Relaxed structures: Rb2SeCl4Br2

In Rb2SeCl4Br2, a fraction x of the Br atoms was replaced by I. Every composition used one cell of 9 atoms with 2 of these sites, and the atoms and the lattice relaxed.

Rb2SeCl4Br2 (I4/mmm), relaxed in PBEsol+D3(BJ)-ATM (our DFT code):
{"group": "I4/mmm", "cell": {"a": 7.052, "c": 9.853}, "sites": [["Br", "4e", 0, 0, 0.2589], ["Cl", "8h", 0.2405, 0.2405, 0], ["Rb", "4d", 0, 0.5, 0.25], ["Se", "2a", 0, 0, 0]]}

Rb2SeCl4Br2 (I4/mmm), relaxed in rSCAN (VASP):
{"group": "I4/mmm", "cell": {"a": 7.275, "c": 10.179}, "sites": [["Br", "4e", 0, 0, 0.2533], ["Cl", "8h", 0.2347, 0.2347, 0], ["Rb", "4d", 0, 0.5, 0.25], ["Se", "2a", 0, 0, 0]]}

Rb2SeCl4IBr (I4mm), relaxed in PBEsol (VASP):
{"group": "I4mm", "cell": {"a": 7.406, "c": 10.059}, "sites": [["Br", "2a", 0, 0, 0.7411], ["Cl", "8c", 0.23, 0.23, 0.9992], ["I", "2a", 0, 0, 0.2724], ["Rb", "4b", 0, 0.5, 0.2452], ["Se", "2a", 0, 0, 0.9995]]}

Rb2SeCl4IBr (I4mm), relaxed in PBEsol+D3(BJ)-ATM (our DFT code):
{"group": "I4mm", "cell": {"a": 7.244, "c": 9.836}, "sites": [["Br", "2a", 0, 0, 0.7358], ["Cl", "8c", 0.2345, 0.2345, 0.9994], ["I", "2a", 0, 0, 0.2759], ["Rb", "4b", 0, 0.5, 0.2458], ["Se", "2a", 0, 0, 0.9993]]}

Rb2SeCl4IBr (I4mm), relaxed in rSCAN (VASP):
{"group": "I4mm", "cell": {"a": 7.477, "c": 10.23}, "sites": [["Br", "2a", 0, 0, 0.7431], ["Cl", "8c", 0.2288, 0.2288, 0.9993], ["I", "2a", 0, 0, 0.2694], ["Rb", "4b", 0, 0.5, 0.2454], ["Se", "2a", 0, 0, 0.9996]]}

Rb2SeCl4I2 (I4/mmm), unstable to distortion according to a learned potential, relaxed in PBEsol (VASP):
{"group": "I4/mmm", "cell": {"a": 7.646, "c": 9.798}, "sites": [["Cl", "8h", 0.2231, 0.2231, 0], ["I", "4e", 0, 0, 0.2839], ["Rb", "4d", 0, 0.5, 0.25], ["Se", "2a", 0, 0, 0]]}
